Relaxed structures from a DFT study of one Au atom on free-standing pristine graphene, at 2% biaxial tension

They can include metastable forms and reference structures, such as a clean host or a free molecule. Learned potentials proposed many of the starting structures, and made any amorphous part.

A slab (AuC72, net moment 1 μB), relaxed in r2SCAN+rVV10:
73
Lattice="15.0231 0 0 -7.5115 13.0104 0 0 0 14" pbc="T T F"
C 1.252 0.724 5.802
C 3.755 0.723 5.796
C 6.258 0.723 5.792
C 8.762 0.723 5.787
C 11.265 0.724 5.793
C 13.77 0.738 5.823
C 2.502 1.446 5.797
C 5.006 1.446 5.795
C 7.51 1.446 5.789
C 10.014 1.446 5.786
C 0.001 1.451 5.8
C 12.516 1.451 5.794
C 0 2.895 5.788
C 2.503 2.892 5.794
C 5.007 2.891 5.795
C 7.51 2.891 5.789
C 10.014 2.892 5.781
C 12.517 2.895 5.781
C -1.253 3.616 5.783
C 1.251 3.616 5.789
C 3.754 3.614 5.795
C 6.258 3.614 5.792
C 8.762 3.614 5.783
C 11.265 3.616 5.777
C -1.253 5.061 5.779
C 1.251 5.061 5.786
C 3.754 5.06 5.792
C 6.258 5.06 5.791
C 8.762 5.06 5.781
C 11.266 5.06 5.775
C -2.505 5.783 5.776
C -0.001 5.783 5.782
C 2.502 5.782 5.789
C 5.006 5.783 5.792
C 7.51 5.782 5.786
C 10.014 5.782 5.777
C -2.505 7.228 5.777
C -0.001 7.228 5.781
C 2.502 7.227 5.787
C 5.006 7.227 5.791
C 7.511 7.227 5.786
C 10.015 7.227 5.778
C 3.753 7.949 5.789
C 8.763 7.949 5.783
C -3.757 7.95 5.779
C -1.253 7.951 5.78
C 1.25 7.95 5.785
C 6.258 7.951 5.791
C -3.756 9.396 5.784
C -1.253 9.396 5.783
C 1.25 9.396 5.786
C 3.752 9.394 5.79
C 6.259 9.394 5.798
C 8.765 9.394 5.788
C -5.007 10.118 5.789
C -2.505 10.119 5.785
C -0.002 10.119 5.785
C 2.501 10.118 5.789
C 5.003 10.115 5.8
C 7.514 10.115 5.8
C -5.005 11.564 5.792
C -2.504 11.564 5.789
C -0.002 11.564 5.787
C 2.499 11.564 5.788
C 4.993 11.557 5.825
C 7.524 11.557 5.826
C -6.255 12.287 5.803
C -3.755 12.288 5.792
C -1.253 12.288 5.789
C 1.249 12.287 5.786
C 3.749 12.287 5.798
C 6.258 12.288 5.901
Au 6.26 12.29 8.225

A slab (AuC72, net moment 1 μB), relaxed in r2SCAN+rVV10:
73
Lattice="15.0231 0 0 -7.5115 13.0104 0 0 0 14" pbc="T T F"
C 1.254 0.747 5.795
C 3.756 0.744 5.784
C 6.259 0.743 5.78
C 8.762 0.743 5.78
C 11.264 0.744 5.784
C 13.766 0.747 5.795
C -0.002 1.468 5.793
C 2.505 1.468 5.784
C 5.007 1.466 5.782
C 7.51 1.466 5.78
C 10.013 1.466 5.781
C 12.515 1.468 5.784
C -0.001 2.911 5.784
C 2.504 2.913 5.781
C 5.007 2.911 5.78
C 7.51 2.911 5.78
C 10.014 2.912 5.78
C 12.517 2.913 5.78
C -1.254 3.635 5.782
C 1.251 3.635 5.782
C 3.755 3.635 5.78
C 6.258 3.634 5.78
C 8.762 3.634 5.78
C 11.265 3.635 5.78
C -1.253 5.079 5.78
C 1.251 5.079 5.781
C 3.755 5.08 5.78
C 6.258 5.079 5.78
C 8.762 5.079 5.78
C 11.266 5.08 5.779
C -2.506 5.802 5.78
C -0.001 5.802 5.78
C 2.503 5.802 5.78
C 5.006 5.802 5.78
C 7.51 5.801 5.781
C 10.014 5.801 5.779
C -2.505 7.248 5.78
C -0.001 7.248 5.78
C 2.503 7.248 5.78
C 5.006 7.246 5.781
C 7.51 7.246 5.784
C 10.015 7.246 5.78
C -3.757 7.97 5.781
C -1.253 7.971 5.78
C 1.25 7.971 5.78
C 3.754 7.97 5.782
C 6.257 7.967 5.784
C 8.763 7.967 5.784
C -3.757 9.416 5.784
C -1.253 9.416 5.78
C 1.251 9.416 5.78
C 3.755 9.416 5.784
C 6.256 9.411 5.795
C 8.764 9.411 5.795
C -5.008 10.138 5.792
C -2.505 10.139 5.781
C -0.001 10.139 5.78
C 2.502 10.139 5.782
C 5.005 10.138 5.792
C 7.51 10.124 5.821
C -5.003 11.586 5.795
C -2.503 11.585 5.781
C -0.001 11.585 5.779
C 2.501 11.585 5.781
C 5.001 11.586 5.795
C -6.248 12.315 5.821
C -3.754 12.309 5.784
C -1.253 12.308 5.78
C 1.25 12.308 5.78
C 3.751 12.309 5.784
C 6.245 12.315 5.821
C 7.51 11.585 5.898
Au 7.511 11.58 8.221

A slab (AuC72, net moment 1 μB), relaxed in r2SCAN+rVV10:
73
Lattice="15.0231 0 0 -7.5115 13.0104 0 0 0 14" pbc="T T F"
C 12.954 0.672 5.921
C 5.442 12.338 5.92
C 12.332 1.449 7.003
C 4.821 11.562 7.003
C 11.129 0.721 7.419
C 12.507 2.875 7.408
C 4.995 10.136 7.408
C 3.617 12.289 7.419
C 9.95 1.46 7.646
C 9.997 2.905 7.624
C -1.24 3.545 7.617
C 11.272 3.606 7.569
C 3.76 9.405 7.568
C 6.272 9.466 7.618
C 2.485 10.105 7.623
C 2.438 11.55 7.645
C 8.768 3.636 7.701
C -1.232 5 7.675
C 1.284 5.04 7.741
C 11.284 5.049 7.662
C 3.793 5.077 7.747
C 6.283 5.09 7.733
C 8.776 5.087 7.709
C -2.48 5.747 7.67
C 0.023 5.742 7.722
C 2.53 5.779 7.731
C 5.038 5.812 7.716
C 7.532 5.82 7.723
C 10.033 5.788 7.705
C -2.474 7.199 7.716
C 0.021 7.19 7.722
C 2.522 7.222 7.704
C 10.042 7.232 7.732
C 5.032 7.264 7.67
C 7.535 7.268 7.722
C -3.718 7.933 7.747
C -1.229 7.92 7.733
C 1.265 7.924 7.708
C 3.772 7.961 7.661
C 6.279 8.01 7.675
C 8.795 7.971 7.741
C 1.257 9.375 7.699
C 6.285 0.726 7.813
C 8.73 0.726 7.754
C 5.06 1.458 7.833
C 7.511 1.461 7.783
C 0.054 2.829 7.817
C 5.048 2.913 7.804
C 7.523 2.911 7.755
C 1.299 3.592 7.802
C 3.804 3.636 7.802
C 6.284 3.643 7.765
C -3.707 9.374 7.802
C -1.227 9.368 7.765
C 8.811 9.419 7.802
C -2.464 10.098 7.804
C 0.012 10.1 7.753
C 7.566 10.181 7.818
C -0.001 11.549 7.782
C -2.452 11.552 7.832
C -1.227 12.285 7.812
C 1.218 12.284 7.754
Au 13.807 0 7.887
C 3.843 0.726 7.892
C 2.617 1.464 7.939
C 2.566 2.901 7.856
C -4.946 10.11 7.856
C -4.894 11.547 7.939
C -3.669 12.284 7.892
C 1.413 0.738 8.073
C 0.192 1.436 8.08
C 7.703 11.575 8.08
C -6.099 12.273 8.073

A slab (AuC72, net moment 1 μB), relaxed in r2SCAN+rVV10:
73
Lattice="15.0231 0 0 -7.5115 13.0104 0 0 0 14" pbc="T T F"
C 1.256 0.711 5.821
C 3.75 0.717 5.784
C 6.251 0.718 5.78
C 8.753 0.718 5.78
C 11.255 0.717 5.784
C 13.748 0.711 5.821
C 2.5 1.44 5.796
C 5 1.441 5.781
C 7.502 1.441 5.78
C 10.004 1.441 5.78
C 12.504 1.44 5.795
C -0.009 2.902 5.821
C 2.496 2.888 5.793
C 4.999 2.886 5.782
C 7.502 2.886 5.78
C 10.005 2.886 5.781
C 12.508 2.888 5.792
C -1.264 3.615 5.795
C 1.244 3.615 5.796
C 3.746 3.61 5.785
C 6.25 3.61 5.781
C 8.754 3.61 5.78
C 11.258 3.61 5.784
C -1.262 5.059 5.784
C 1.243 5.059 5.784
C 3.746 5.056 5.782
C 6.25 5.055 5.781
C 8.754 5.055 5.78
C 11.258 5.056 5.781
C -2.514 5.78 5.78
C -0.01 5.78 5.784
C 2.495 5.78 5.781
C 4.998 5.778 5.781
C 7.502 5.778 5.78
C 10.006 5.778 5.78
C -2.513 7.224 5.78
C -0.009 7.225 5.781
C 2.495 7.224 5.78
C 4.998 7.224 5.78
C 7.502 7.223 5.781
C 10.006 7.224 5.78
C -3.765 7.946 5.78
C -1.262 7.947 5.78
C 1.242 7.947 5.78
C 3.746 7.946 5.78
C 6.25 7.946 5.781
C 8.754 7.946 5.78
C -3.764 9.391 5.78
C -1.261 9.392 5.78
C 1.242 9.392 5.78
C 3.746 9.391 5.78
C 6.25 9.391 5.782
C 8.755 9.391 5.782
C -5.016 10.113 5.781
C -2.513 10.114 5.78
C -0.01 10.115 5.78
C 2.494 10.114 5.78
C 4.997 10.113 5.781
C 7.502 10.115 5.784
C -5.014 11.558 5.784
C -2.512 11.56 5.782
C -0.009 11.56 5.78
C 2.493 11.56 5.781
C 4.996 11.558 5.784
C 7.502 11.558 5.793
C -6.266 12.279 5.795
C -3.764 12.282 5.784
C -1.261 12.283 5.78
C 1.242 12.283 5.78
C 3.744 12.282 5.784
C 6.246 12.279 5.795
C -0.01 1.441 5.898
Au -0.019 1.439 8.22
